Relaxed point defects in RbCdN3O6 (R3)

Each is one defect in a periodic cell, named by the atoms that it adds and removes. Nearby atoms may have rearranged, and its site needn't be the most stable one. Unless it was free, the lattice is the bulk crystal's, which may come from another functional.

O in place of one Cd atom (Cd7N24O49Rb8, charge -1, atomic moments summing to 0.8 μB), loosely relaxed in r2SCAN+rVV10:
88
Lattice="7.5568 4.3629 6.0543 -7.5568 4.3629 6.0543 0 -8.7258 6.0543" pbc="T T T"
Rb -0.043 0.017 0.101
O 0.961 -1.422 2.494
O -1.764 -0.105 2.601
O 0.901 1.543 2.668
Rb -0.006 -4.291 3.075
Rb -3.704 2.111 3.063
Rb 3.751 2.216 3.084
O 2.579 -0.507 3.637
O -1.855 -1.953 3.713
O -0.679 2.51 3.809
O 0.418 -1.038 5.164
O 0.872 -5.974 5.623
O -1.817 -4.441 5.613
O 4.739 0.648 5.565
O -2.942 0.72 5.58
O -5.546 2.235 5.589
O 2.116 2.312 5.624
O 4.683 3.74 5.574
O -2.914 3.79 5.561
O 0.844 -3.099 5.699
N -1.694 0.806 5.82
N 0.18 -1.993 5.869
N 1.482 1.248 5.916
Rb -3.691 -2.125 6.023
Rb 3.646 -2.087 6.026
Rb -0.004 4.315 6.055
O -1.891 -6.225 6.777
O 2.424 -5.143 6.835
O -0.688 -1.991 6.802
O -5.606 0.486 6.813
O 2.027 0.567 6.83
O 6.306 1.471 6.76
O -1.419 1.554 6.796
O -4.409 4.709 6.778
O 3.206 4.674 6.804
Cd -3.741 2.221 7.208
Cd 3.841 2.177 7.237
Cd -0.079 -4.501 7.299
O -2.94 -3.703 8.62
O 4.654 -3.701 8.591
O -5.56 -2.16 8.598
O 1.965 -2.214 8.557
O 4.656 -0.689 8.604
O -2.943 -0.596 8.627
O 0.91 2.878 8.624
O -1.742 4.401 8.605
O 0.89 5.932 8.593
N 1.427 -3.324 8.835
N -5.401 3.094 8.82
N 5.295 3.131 8.829
N -2.288 3.283 8.843
N 0.106 -6.242 8.901
N -1.702 -3.618 8.867
N 3.973 0.349 8.856
N -3.633 0.437 8.866
N 2.149 2.957 8.872
Rb -0.009 0.029 8.952
O -5.646 -3.921 9.805
O 1.907 -3.925 9.823
O -1.38 -2.866 9.813
O 6.218 -2.886 9.799
O 3.172 0.248 9.814
O -4.431 0.351 9.825
O -1.825 2.643 9.813
O 2.463 3.69 9.837
O -0.593 6.873 9.806
Cd 3.729 -2.203 10.229
Cd -3.812 -2.135 10.245
Cd 0.043 4.396 10.242
O 0.849 -1.506 11.616
O -1.796 0.06 11.623
O 0.891 1.541 11.612
N -1.58 5.122 11.84
N 3.947 -3.981 11.854
N -3.634 -3.928 11.855
N -5.446 -1.453 11.886
N 2.091 -1.432 11.856
N 5.207 -1.204 11.867
N -2.327 -1.066 11.852
N 0.207 2.578 11.856
N 1.496 5.467 11.88
O -1.854 -1.71 12.815
O 2.421 -0.718 12.828
O -0.571 2.504 12.833
Cd -0.011 0.029 13.254
N 0.176 -1.773 14.877
N -1.661 0.773 14.872
N 1.462 1.075 14.881

O in place of one N atom (Cd8N23O49Rb8, charge +1), loosely relaxed in r2SCAN+rVV10:
88
Lattice="7.5568 4.3629 6.0543 -7.5568 4.3629 6.0543 0 -8.7258 6.0543" pbc="T T T"
O 0.895 -1.517 2.571
O -1.752 0 2.581
O 0.846 1.562 2.582
Rb 3.779 2.174 3.059
O -1.811 -1.767 3.782
O 2.457 -0.698 3.773
O -0.648 2.546 3.754
Cd 0.016 0.004 4.221
O 0.908 -5.929 5.543
O -1.74 -4.363 5.594
O 0.884 -2.819 5.57
O -2.877 0.672 5.592
O 4.665 0.664 5.599
O -5.534 2.17 5.598
O 2.019 2.168 5.596
O -2.887 3.747 5.569
O 4.642 3.72 5.598
N -1.638 0.77 5.823
N 1.492 1.044 5.827
N 0.149 -1.836 5.864
Rb 3.798 -2.163 6.082
Rb 0.027 4.342 6.123
Rb 7.549 4.34 6.073
O -1.83 -6.099 6.826
O 2.439 -5.085 6.777
O -0.616 -1.986 6.841
O -5.589 0.408 6.809
O 1.944 0.4 6.797
O -1.315 1.487 6.796
O 6.229 1.49 6.806
O -4.393 4.641 6.787
O 3.147 4.654 6.8
Cd 0.077 -4.413 7.171
Cd -3.763 2.199 7.231
Cd 3.789 2.186 7.247
O -2.931 -3.722 8.612
O 4.656 -3.695 8.637
O -5.53 -2.188 8.63
O 1.995 -2.202 8.617
O -2.877 -0.664 8.589
O 4.635 -0.651 8.629
O 0.893 2.843 8.629
O -1.764 4.342 8.635
O 0.863 5.89 8.631
N 0.143 -6.135 8.845
N 1.464 -3.326 8.845
N -3.592 0.346 8.84
O -1.632 -3.631 8.882
N 3.932 0.373 8.859
N -5.422 2.945 8.856
N 2.131 2.951 8.86
N -2.289 3.215 8.861
N 5.281 3.237 8.87
Rb 0.034 0.04 9.101
Rb 7.537 0.001 9.073
Rb 3.753 6.494 9.107
O -5.586 -3.969 9.807
O 1.912 -3.964 9.822
O 6.213 -2.871 9.841
O -4.365 0.263 9.812
O 3.15 0.293 9.832
O -1.831 2.571 9.828
O 2.456 3.672 9.829
O -0.627 6.831 9.833
O -1.337 -2.825 9.877
Cd -3.781 -2.163 10.279
Cd 3.762 -2.177 10.281
Cd 0.002 4.361 10.282
O -1.756 -0.014 11.648
O 0.879 -1.52 11.662
O 0.866 1.527 11.658
N -3.614 -3.974 11.869
N 3.927 -3.989 11.882
N -5.419 -1.45 11.859
N 2.119 -1.415 11.888
N -2.296 -1.129 11.895
N 5.265 -1.11 11.902
N 0.158 2.548 11.887
N -1.655 5.132 11.892
N 1.499 5.409 11.895
Rb 3.76 2.198 12.083
O -1.845 -1.759 12.875
O 2.438 -0.698 12.861
O -0.626 2.467 12.857
Cd -0.007 0.004 13.316
N 0.155 -1.814 14.917
N -1.662 0.77 14.925
N 1.496 1.05 14.911

O in place of one N atom (Cd8N23O49Rb8, charge -1), loosely relaxed in r2SCAN+rVV10:
88
Lattice="7.5568 4.3629 6.0543 -7.5568 4.3629 6.0543 0 -8.7258 6.0543" pbc="T T T"
O 0.912 1.515 2.486
O 0.858 -1.516 2.586
O -1.782 -0.001 2.558
O -1.846 -1.754 3.774
O 2.405 -0.677 3.784
O -0.503 2.349 3.83
Cd -0.019 0.001 4.231
O -1.749 -4.386 5.545
O 0.92 -5.841 5.616
O 0.892 -2.804 5.587
O -2.926 0.67 5.593
O 4.66 0.66 5.601
O -5.579 2.176 5.585
O 2.01 2.174 5.621
O 4.648 3.704 5.604
O -2.951 3.704 5.673
N 0.154 -1.806 5.823
N -1.688 0.754 5.844
N 1.472 1.053 5.859
Rb 0.016 -8.686 6.062
Rb -3.744 -2.198 6.138
Rb 3.777 -2.208 6.08
O -1.795 -6.131 6.775
O 2.51 -5.035 6.787
O -0.636 -1.929 6.786
O -5.653 0.408 6.784
O 1.947 0.41 6.821
O -1.372 1.468 6.822
O 6.226 1.469 6.8
O -4.456 4.684 6.816
O 3.189 4.667 6.826
Cd -3.83 2.193 7.246
Cd -0.054 -4.32 7.283
Cd 3.774 2.181 7.25
O -2.951 -3.695 8.447
O 4.678 -3.708 8.624
O 2.032 -2.189 8.619
O 4.668 -0.658 8.607
O -2.965 -0.53 8.614
O 0.869 2.814 8.604
O -1.768 4.376 8.609
O 0.903 5.885 8.627
O -5.532 -2.191 8.662
N 2.107 2.913 8.85
N 0.222 -6.208 8.874
N 1.494 -3.309 8.865
N 3.969 0.369 8.854
N -3.696 0.469 8.862
N -5.459 2.96 8.867
N 5.248 3.238 8.85
N -2.32 3.265 8.86
O -1.608 -3.913 8.983
Rb 3.768 -6.526 9.09
Rb -3.678 -6.382 9.109
Rb -0.071 -0.106 9.099
Rb -7.522 -0.017 9.126
O -5.623 -3.972 9.842
O 1.972 -3.951 9.829
O 6.232 -2.89 9.831
O -1.259 -2.783 9.826
O 3.2 0.277 9.835
O -4.459 0.377 9.846
O -1.859 2.625 9.833
O 2.423 3.62 9.831
O -0.602 6.812 9.819
Cd -3.551 -2.287 10.127
Cd -0.005 4.344 10.248
Cd 3.783 -2.19 10.268
O 0.899 -1.525 11.65
O -1.741 -0.023 11.668
O 0.879 1.526 11.654
N -3.636 -3.973 11.928
N 3.958 -3.985 11.9
N -5.386 -1.388 11.87
N 2.139 -1.427 11.879
N -2.286 -1.144 11.906
N 5.285 -1.144 11.854
N 0.163 2.543 11.877
N -1.654 5.115 11.882
N 1.454 5.408 11.861
Rb -0.088 -4.315 12.013
O 2.464 -0.71 12.849
O -1.824 -1.748 12.902
O -0.621 2.465 12.851
Cd 0.028 -0.006 13.311
N 0.197 -1.818 14.912
N -1.639 0.751 14.913
N 1.486 1.048 14.932

Rb in place of one O atom (Cd8N24O47Rb9, charge +1, atomic moments summing to 1.5 μB), loosely relaxed in r2SCAN+rVV10:
88
Lattice="7.5568 4.3629 6.0543 -7.5568 4.3629 6.0543 0 -8.7258 6.0543" pbc="T T T"
O 0.777 1.141 2.445
O 0.945 -1.708 2.483
O -1.838 0.021 2.757
O -1.855 -1.882 3.713
O 2.438 -0.845 3.742
Rb -0.96 2.679 4
Cd 0.067 -0.378 4.198
O 1.025 -5.93 5.523
O 0.905 -2.928 5.617
O -2.913 0.566 5.556
O 4.586 0.718 5.597
O -5.555 2.163 5.615
O 1.676 2.251 5.557
O -2.895 3.722 5.622
O 4.559 3.735 5.635
O -1.671 -4.445 5.706
N 1.339 1.048 5.739
N -1.678 0.574 5.835
N 0.184 -1.925 5.89
Rb 3.795 -2.177 6.082
O 2.613 -4.961 6.582
O 1.926 0.443 6.666
O -5.63 0.381 6.789
O -1.337 1.343 6.766
O -4.378 4.721 6.785
O 3.07 4.673 6.834
O -0.545 -2.002 6.894
O 6.116 1.52 6.853
O -1.766 -6.137 7.003
Cd 0.205 -4.49 7.232
Cd -3.752 2.154 7.195
Cd 3.641 2.194 7.229
N 1.128 -6.376 8.41
O -2.808 -3.732 8.588
O -5.514 -2.2 8.607
O 2.052 -2.249 8.624
O -2.849 -0.676 8.551
O 4.622 -0.615 8.636
O -1.786 4.361 8.643
O 4.613 -3.657 8.702
O 0.816 2.875 8.658
N -1.572 -3.612 8.832
N -3.553 0.356 8.771
N 3.88 0.384 8.834
N -5.385 2.833 8.785
N -2.293 3.215 8.834
O 0.737 5.966 8.773
N 1.497 -3.347 8.913
N 2.06 2.962 8.879
N 5.175 3.243 8.925
Rb 7.532 -0.076 9.108
Rb 0.036 0.005 9.108
Rb 3.426 6.507 9.071
O -4.329 0.297 9.745
O -5.567 -3.964 9.812
O -1.271 -2.871 9.799
O 3.117 0.312 9.826
O -1.86 2.584 9.819
O 2.396 3.685 9.841
O 6.167 -2.805 9.888
O -0.783 6.941 9.896
O 1.836 -3.87 9.998
Cd -3.699 -2.173 10.194
Cd 3.769 -2.105 10.344
Cd -0.091 4.373 10.351
O -1.749 0.044 11.626
N -5.287 -1.396 11.74
O 0.89 -1.387 11.677
O 0.863 1.579 11.676
N -2.247 -1.094 11.839
N 3.885 -3.954 11.939
N -3.586 -3.944 11.89
N 2.128 -1.307 11.922
N 0.132 2.58 11.903
N -1.736 5.169 11.927
N 1.443 5.41 11.907
Rb 7.517 -4.365 12.095
N 5.305 -1.156 12.073
Rb 3.763 2.121 12.13
Rb 0.088 -4.029 12.428
O -1.797 -1.706 12.84
O 2.443 -0.622 12.919
O -0.654 2.483 12.875
Cd -0.058 0.091 13.348
N 1.486 1.06 14.93
N 0.036 -1.715 15.018
N -1.706 0.827 14.974
Rb -3.666 -2.14 15.173

Rb in place of one O atom (Cd8N24O47Rb9, charge +3), loosely relaxed in r2SCAN+rVV10:
88
Lattice="7.5568 4.3629 6.0543 -7.5568 4.3629 6.0543 0 -8.7258 6.0543" pbc="T T T"
O 0.914 -1.507 2.507
O -1.715 -0.024 2.56
O 0.647 1.669 2.57
O -1.759 -1.802 3.737
O 2.475 -0.628 3.66
Cd 0.051 -0.035 4.171
O -1.883 -4.347 5.543
O -2.84 0.712 5.534
O 0.867 -5.918 5.643
O 0.843 -2.732 5.573
O 4.663 0.623 5.574
O 2.016 2.092 5.568
O -5.53 2.187 5.58
O 4.666 3.684 5.557
N -1.598 0.886 5.705
N 1.477 0.973 5.788
N 0.099 -1.774 5.908
Rb 0.036 4.285 6.345
O -1.276 1.614 6.663
O -4.028 4.558 6.68
O 3.135 4.605 6.721
O -1.877 -6.067 6.808
O 1.906 0.328 6.77
O -5.547 0.421 6.774
O 6.202 1.476 6.78
O -0.682 -1.993 6.872
O 2.262 -4.951 6.966
Cd -0.054 -4.332 7.01
Cd 3.774 2.146 7.197
Cd -3.741 2.175 7.188
Rb -3.19 -3.971 8.282
O 4.681 -3.724 8.592
O 4.618 -0.666 8.551
O 0.834 2.759 8.583
O -5.512 -2.199 8.658
O -2.931 -0.889 8.668
O -1.785 4.269 8.665
O 0.806 5.867 8.667
N 0.161 -5.919 8.781
O 1.793 -2.328 8.822
N -3.54 0.221 8.803
N 3.903 0.344 8.816
N 2.066 2.892 8.786
N -5.402 2.987 8.765
N 5.309 3.212 8.84
N -2.301 3.129 8.852
Rb -0.033 0.143 9.085
Rb 3.586 6.064 9.144
Rb -3.696 6.449 9.121
N -0.562 -3.496 9.303
N 1.369 -3.346 9.376
O 2.371 3.65 9.743
O 6.259 -2.896 9.773
O 3.112 0.219 9.777
O -4.329 0.29 9.772
O -1.849 2.47 9.811
O -0.692 6.858 9.815
O -0.44 -5.669 9.852
O -5.658 -3.949 9.865
O 2.036 -4.149 9.997
O -1.046 -2.728 10.035
Cd 3.917 -2.197 10.209
Cd -0.041 4.331 10.294
Cd -3.99 -1.962 10.527
O -2.908 -4.972 11.091
N -3.5 -3.991 11.615
O 0.911 -1.649 11.589
O -1.733 -0.024 11.634
O 0.895 1.48 11.657
N 3.95 -4.03 11.827
N 2.143 -1.533 11.806
N 5.23 -1.148 11.834
Rb 3.659 2.424 11.81
N -2.277 -1.128 11.905
N 0.178 2.505 11.878
N -1.659 5.102 11.87
N 1.503 5.425 11.877
N -5.499 -1.399 12.092
Rb -3.729 2.22 12.086
Rb -0.056 8.621 12.107
O -1.791 -1.789 12.846
O 2.452 -0.808 12.789
O -0.611 2.423 12.84
Cd 0.028 -0.046 13.276
N 0.117 -1.812 14.925
N -1.633 0.73 14.871
N 1.454 1.062 14.947
Rb -0.027 4.386 15.013

Rb in place of one O atom (Cd8N24O47Rb9, charge -1), loosely relaxed in r2SCAN+rVV10:
88
Lattice="7.5568 4.3629 6.0543 -7.5568 4.3629 6.0543 0 -8.7258 6.0543" pbc="T T T"
Rb -0.024 0.031 0.105
O 0.963 -1.681 2.505
O 0.852 1.297 2.543
O -1.986 0.078 2.655
Rb 0.001 -4.405 3.082
O -1.826 -1.809 3.655
O 2.491 -0.852 3.746
Rb -1.14 2.635 3.979
Cd 0.065 -0.269 4.202
O -2.909 0.707 5.372
O 0.998 -5.942 5.514
O 0.913 -3.021 5.602
O 4.666 0.699 5.574
O -5.552 2.197 5.618
O 1.642 2.28 5.638
O -1.671 -4.468 5.736
O 4.592 3.737 5.661
N 0.228 -1.978 5.83
N -1.704 0.453 5.809
O -2.817 3.823 5.774
N 1.268 1.086 5.872
Rb -3.668 -2.169 6.042
Rb 3.755 -2.177 6.077
O 2.019 0.436 6.675
O -0.488 -1.997 6.846
O -5.574 0.391 6.757
O -1.36 1.22 6.783
O 6.202 1.468 6.845
O -4.445 4.727 6.816
O 3.034 4.654 6.795
O -1.908 -6.217 6.948
Cd -3.677 2.115 7.161
Cd 3.646 2.151 7.185
Cd 0.189 -4.557 7.346
O -2.871 -3.831 8.621
O -5.522 -2.207 8.609
O 2.118 -2.188 8.578
O -2.901 -0.719 8.572
O 4.667 -0.634 8.623
O 0.798 2.828 8.65
N 1.148 -6.177 8.685
O 4.666 -3.718 8.694
N -1.628 -3.539 8.749
O -1.786 4.338 8.673
O 0.679 5.941 8.731
N -3.57 0.337 8.788
N 3.946 0.382 8.84
N -5.351 2.862 8.767
N 5.162 3.248 8.814
N 2.04 2.921 8.866
N -2.283 3.186 8.862
N 1.403 -3.176 8.976
Rb 0.022 -0.05 9.028
Rb 3.362 6.491 9.016
Rb -3.692 6.524 9.146
O -5.607 -3.969 9.816
O -1.362 -2.838 9.776
O -4.341 0.307 9.767
O 3.188 0.311 9.838
O -1.833 2.557 9.845
O 2.374 3.671 9.812
O 6.201 -2.824 9.876
O -0.752 6.977 9.934
O 1.806 -3.733 10.031
Cd -3.723 -2.221 10.221
Cd 3.77 -2.143 10.301
Cd -0.057 4.37 10.323
O -1.766 0.05 11.639
N -5.306 -1.439 11.749
O 0.875 -1.384 11.663
O 0.897 1.579 11.662
N 3.883 -3.963 11.93
N 2.117 -1.312 11.897
N -2.27 -1.089 11.864
N 0.177 2.586 11.9
N -1.657 5.138 11.907
N 1.473 5.431 11.894
N -3.611 -3.906 11.956
N 5.263 -1.18 12.014
Rb 0.053 -4.065 12.361
O -4.952 -0.677 12.679
O -1.799 -1.702 12.854
O 2.441 -0.621 12.889
O -0.609 2.486 12.874
Cd -0.042 0.075 13.327
N 1.473 1.052 14.918
N 0.026 -1.706 15.017
N -1.657 0.803 14.962

Rb in place of one O atom (Cd8N24O47Rb9, charge +2, atomic moments summing to 0.8 μB), loosely relaxed in r2SCAN+rVV10:
88
Lattice="7.5568 4.3629 6.0543 -7.5568 4.3629 6.0543 0 -8.7258 6.0543" pbc="T T T"
O 0.899 -1.555 2.534
O -1.726 -0.115 2.511
O 0.824 1.526 2.59
O -0.825 2.407 3.632
O -1.812 -1.854 3.74
O 2.461 -0.689 3.7
Cd 0.001 -0.091 4.2
O 4.626 3.67 5.513
O 0.88 -5.952 5.621
O -1.794 -4.421 5.607
O 4.651 0.631 5.553
O -2.891 0.668 5.574
O 1.969 2.08 5.568
O -5.556 2.179 5.557
O 0.896 -2.868 5.677
N -1.647 0.761 5.793
N 1.454 0.95 5.8
N 0.094 -1.916 5.894
Rb -0.034 4.247 6.174
O -1.323 1.552 6.704
O 3.105 4.589 6.689
O -4.234 4.709 6.692
O -1.914 -6.174 6.811
O -0.737 -2.111 6.813
O 1.921 0.317 6.773
O -5.606 0.416 6.759
O 6.201 1.463 6.761
O 2.294 -5.029 6.948
Cd -3.777 2.261 7.138
Cd -0.014 -4.472 7.183
Cd 3.754 2.129 7.18
Rb -2.903 -4.08 8.511
O 0.846 2.892 8.524
O 4.687 -3.704 8.58
O -5.382 -2.236 8.64
O -2.967 -0.684 8.601
O 4.593 -0.689 8.553
O -1.794 4.359 8.581
O 0.825 5.884 8.623
N 0.036 -6.228 8.785
N 3.917 0.35 8.823
N -3.617 0.387 8.777
N 2.079 2.921 8.78
N -5.417 2.971 8.773
N 5.278 3.138 8.817
N -2.326 3.232 8.793
O 1.715 -2.059 9.047
Rb -0.039 0.294 9.064
Rb 3.621 6.028 9.143
Rb -3.769 6.505 9.107
N -0.222 -3.378 9.439
N 1.237 -3.147 9.425
O -0.881 -2.319 9.556
O 1.911 -4.122 9.79
O -5.575 -3.985 9.842
O 6.256 -2.898 9.785
O 3.178 0.274 9.826
O -4.388 0.396 9.77
O -1.875 2.587 9.767
O 2.397 3.59 9.792
O -0.666 6.854 9.798
Cd 3.868 -2.195 10.22
Cd -0.056 4.358 10.252
Cd -3.896 -1.855 10.456
O -2.944 -4.933 11.311
N -3.568 -3.902 11.698
O -1.68 0.004 11.653
O 0.895 1.518 11.659
N 3.894 -4.052 11.774
O 1 -1.602 11.798
N 5.251 -1.199 11.844
N -2.191 -1.132 11.846
N -1.669 5.103 11.845
N 2.239 -1.456 11.943
Rb 3.69 2.329 11.912
N 0.166 2.536 11.863
N 1.47 5.413 11.852
N -5.477 -1.392 12.004
Rb -3.746 2.224 12.093
Rb -0.048 8.626 12.109
O -1.747 -1.814 12.788
O -0.609 2.465 12.84
O 2.594 -0.673 12.867
Cd 0.059 0.003 13.306
N 0.139 -1.801 14.903
N -1.629 0.746 14.868
N 1.548 1.044 14.938
Rb -0.027 4.364 15.068

Rb in place of one Cd atom (Cd7N24O48Rb9, charge -1), loosely relaxed in r2SCAN+rVV10:
88
Lattice="7.5568 4.3629 6.0543 -7.5568 4.3629 6.0543 0 -8.7258 6.0543" pbc="T T T"
Rb 0.001 0.001 0.097
Rb -0.013 -4.371 3.075
Rb -3.783 2.2 3.073
Rb 3.796 2.177 3.074
O -2.046 -1.803 3.709
Rb 0.004 -0.007 4.079
O 0.894 -5.875 5.575
O -1.825 -4.417 5.556
O 4.733 0.625 5.558
O -5.542 2.168 5.578
O 4.648 3.716 5.58
O -2.91 3.787 5.559
O 0.876 -2.821 5.699
O -2.886 0.663 5.692
O 2.011 2.169 5.695
Rb -3.757 -2.185 6.067
Rb 3.773 -2.165 6.07
N 0.275 -1.791 6.138
N -1.695 0.668 6.133
N 1.419 1.139 6.146
Rb -0.013 4.351 6.067
O 2.465 -5.001 6.736
O -5.566 0.37 6.738
O 3.103 4.637 6.739
O -1.893 -6.174 6.768
O 6.291 1.448 6.766
O -4.4 4.724 6.77
O -0.605 -2.025 7.004
O 2.06 0.502 7.019
O -1.464 1.541 7.006
Cd -0.083 -4.363 7.178
Cd 3.824 2.117 7.179
Cd -3.74 2.248 7.177
O 1.033 -6.86 8.51
O -6.46 2.541 8.497
O 5.431 4.327 8.506
O -2.952 -3.708 8.635
O 4.679 -3.726 8.608
O -5.568 -2.19 8.607
O 2.029 -2.167 8.607
O -2.894 -0.674 8.602
O 4.685 -0.702 8.631
O 0.866 2.845 8.607
O -1.737 4.407 8.634
O 0.885 5.915 8.608
N 0.18 -5.964 8.743
N -5.257 2.825 8.733
N 5.08 3.141 8.741
N 1.47 -3.279 8.839
N -3.577 0.366 8.836
N 2.109 2.918 8.838
N -1.711 -3.635 8.891
N 4.003 0.337 8.888
N -2.291 3.294 8.888
Rb -0.002 0 9.116
O -0.534 -6.047 9.769
O -5.643 -3.937 9.834
O 1.94 -3.926 9.804
O -1.401 -2.89 9.848
O 6.231 -2.918 9.832
O 3.204 0.235 9.846
O -4.371 0.284 9.802
O -1.798 2.652 9.844
O -4.969 3.474 9.765
O 2.436 3.645 9.805
O -0.59 6.856 9.834
Cd 3.754 -2.216 10.241
Cd -3.799 -2.148 10.246
Cd 0.038 4.361 10.248
O -1.761 0.011 11.65
O 0.87 -1.53 11.651
O 0.891 1.52 11.65
N 3.911 -3.998 11.848
N -5.419 -1.382 11.845
N 5.202 -1.179 11.849
N -1.584 5.093 11.849
N 1.507 5.388 11.848
N -3.62 -3.918 11.852
N 2.112 -1.444 11.883
N -2.308 -1.107 11.884
N 0.197 2.553 11.885
O -1.842 -1.751 12.851
O 2.437 -0.72 12.851
O -0.594 2.471 12.851
Cd 0 0 13.284
N 0.177 -1.79 14.904
N -1.64 0.741 14.902
N 1.46 1.049 14.903

Cd in place of one O atom (Cd9N24O47Rb8, charge +2), loosely relaxed in r2SCAN+rVV10:
88
Lattice="7.5568 4.3629 6.0543 -7.5568 4.3629 6.0543 0 -8.7258 6.0543" pbc="T T T"
O 0.917 -1.531 2.476
O 0.98 1.47 2.462
O -1.689 0.164 2.688
O -1.822 -1.684 3.748
O 2.444 -0.704 3.712
Cd -1.185 2.785 4.06
Cd 0.094 -0.254 4.268
O 0.988 -5.983 5.523
O -2.835 0.647 5.546
O 1.812 2.238 5.536
O 0.91 -2.832 5.577
O 4.6 0.716 5.602
O -5.522 2.169 5.615
O -2.72 3.447 5.556
O 4.564 3.743 5.581
O -1.713 -4.457 5.701
N -1.602 0.881 5.716
N 1.411 1.063 5.765
N 0.161 -1.866 5.908
Rb -3.79 -2.194 6.083
O -4.13 4.598 6.633
O 2.544 -5.139 6.722
O 1.933 0.471 6.733
O -5.634 0.4 6.803
O -1.257 1.397 6.801
O 6.133 1.543 6.835
O 3.073 4.681 6.777
O -0.589 -2.04 6.887
O -1.807 -6.189 6.966
Cd 0.153 -4.428 7.116
Cd 3.71 2.236 7.249
Cd -3.785 2.072 7.266
O -5.52 -2.218 8.613
O -2.881 -0.643 8.602
O 4.615 -0.603 8.606
O -1.782 4.324 8.603
N 0.426 -6.196 8.659
O -2.812 -3.8 8.655
O 4.615 -3.667 8.663
O 0.871 2.854 8.677
N 1.443 -3.426 8.839
O 1.996 -2.295 8.8
N 3.913 0.42 8.843
N -5.406 2.962 8.769
N -2.293 3.186 8.816
O 0.711 5.944 8.78
N -3.608 0.362 8.854
N 2.111 2.98 8.893
N 5.273 3.409 8.898
N -1.595 -3.799 9.019
Rb 3.405 6.459 8.997
Rb 0.026 0.005 9.14
O 1.742 -4.19 9.784
O -5.543 -3.977 9.824
O -1.254 -2.91 9.839
O -4.387 0.262 9.824
O 3.154 0.345 9.834
O -1.864 2.57 9.814
O 6.167 -2.817 9.856
O 2.433 3.709 9.856
O -0.818 6.942 9.874
Cd -3.724 -2.172 10.187
Cd 3.799 -2.095 10.309
Cd -0.088 4.348 10.338
N -3.356 -4.134 11.737
O 0.903 -1.425 11.671
O -1.79 -0.028 11.665
O 0.857 1.565 11.669
N 3.851 -3.968 11.849
N -5.331 -1.526 11.826
N 2.144 -1.32 11.893
N -2.267 -1.181 11.852
N 0.128 2.566 11.902
N -1.724 5.174 11.919
N 1.457 5.427 11.907
Rb 7.486 -4.397 12.059
N 5.279 -1.183 12.051
Rb -3.741 2.189 12.146
Rb 0.185 -4.075 12.432
O -1.791 -1.825 12.816
O 2.469 -0.62 12.876
O -0.659 2.462 12.871
Cd -0.045 0.052 13.329
N -1.705 0.808 14.946
N 1.5 1.033 14.936
N 0.012 -1.733 15.004
Rb -3.685 -2.155 15.144
Rb -0.02 4.317 15.127

Cd in place of one O atom (Cd9N24O47Rb8, charge +4), loosely relaxed in r2SCAN+rVV10:
88
Lattice="7.5568 4.3629 6.0543 -7.5568 4.3629 6.0543 0 -8.7258 6.0543" pbc="T T T"
O 0.955 1.406 2.21
O 0.948 -1.589 2.457
O -1.63 0.086 2.629
O -1.855 -1.721 3.743
O 2.395 -0.635 3.702
Cd 0.054 -0.383 4.247
Cd -0.799 2.858 4.32
O 1.007 -5.994 5.447
O -2.894 0.73 5.367
O 1.141 2.368 5.488
O 4.436 3.677 5.506
O 0.881 -2.797 5.587
O 4.629 0.721 5.61
N -1.689 0.989 5.597
O -5.476 2.165 5.634
O -1.734 -4.476 5.677
N 1.171 1.109 5.716
O -2.573 3.504 5.675
N 0.116 -1.868 5.991
Rb -3.768 -2.162 6.099
O 1.982 0.717 6.561
O -4.117 4.603 6.619
O 2.519 -5.18 6.723
O -5.562 0.381 6.806
O -1.352 1.262 6.769
O 6.164 1.568 6.831
O 3.05 4.69 6.77
O -1.737 -6.23 6.907
Cd 0.162 -4.437 7.029
O -0.617 -2.109 6.966
Cd -3.755 2.112 7.298
Cd 3.756 2.249 7.286
N 0.399 -6.298 8.463
O 4.576 -3.651 8.632
O -5.47 -2.238 8.582
O -2.884 -0.65 8.616
O 4.578 -0.63 8.599
O 0.889 2.885 8.668
O -1.736 4.323 8.679
O -2.723 -3.908 8.771
O 1.9 -2.435 8.833
N 3.857 0.38 8.81
N -5.395 2.98 8.777
N 1.337 -3.552 8.859
N -3.604 0.361 8.859
N 2.128 2.994 8.875
N -2.225 3.172 8.856
N 5.284 3.371 8.868
O 0.819 6.048 8.919
Rb 3.549 6.483 9.04
Rb 0.002 0.025 9.142
Rb -3.663 6.521 9.056
N -1.596 -3.951 9.322
O 1.591 -4.335 9.802
O -5.493 -3.975 9.824
O 6.129 -2.817 9.841
O -4.392 0.277 9.822
O 3.063 0.32 9.769
O -1.797 2.528 9.829
O 2.483 3.7 9.837
O -0.878 6.942 9.845
O -1.215 -2.957 9.978
Cd -3.695 -2.158 10.198
Cd 3.752 -2.117 10.307
Cd -0.028 4.368 10.384
O -1.75 0.014 11.6
O 0.95 -1.319 11.701
O 0.887 1.595 11.692
N -3.273 -4.122 11.78
N 3.773 -4.008 11.807
N -5.328 -1.537 11.799
N -2.24 -1.115 11.838
N 2.195 -1.248 11.906
N 0.142 2.575 11.926
N -1.702 5.195 11.924
N 1.527 5.417 11.922
N 5.302 -1.22 12.026
Rb -0.086 8.623 11.997
Rb -3.746 2.198 12.103
Rb 0.161 -3.863 12.604
O -1.801 -1.717 12.843
O 2.583 -0.579 12.877
O -0.653 2.472 12.887
Cd -0.046 0.091 13.367
N -1.751 0.829 14.924
N 1.557 1.023 14.932
N 0.024 -1.693 15.052
Rb -0.002 4.306 15.105
